Relaxed structures: bilayer PbAs2Se4

The layers stand free in vacuum.

The bilayer (4 As, 2 Pb and 8 Se atoms), relaxed in r2SCAN+rVV10:
14
Lattice="3.8986 0 0 -1.9493 3.3763 0 0 0 37.8" pbc="T T F"
Se 0 2.251 7.302
As 0 0 8.67
Se 1.949 1.125 10.384
Pb 0 2.251 12.378
Se 0 0 14.372
As 1.949 1.125 16.082
Se 0 2.251 17.457
Se 0 0 20.343
As 1.949 1.125 21.718
Se 0 2.251 23.428
Pb 0 0 25.422
Se 1.949 1.125 27.416
As 0 2.251 29.13
Se 0 0 30.498

One layer alone (2 As, 1 Pb and 4 Se atoms), relaxed in r2SCAN+rVV10:
7
Lattice="3.8986 0 0 -1.9493 3.3763 0 0 0 37.8" pbc="T T F"
Se 0 0 20.345
As 1.949 1.125 21.714
Se 0 2.251 23.428
Pb 0 0 25.422
Se 1.949 1.125 27.417
As 0 2.251 29.131
Se 0 0 30.499
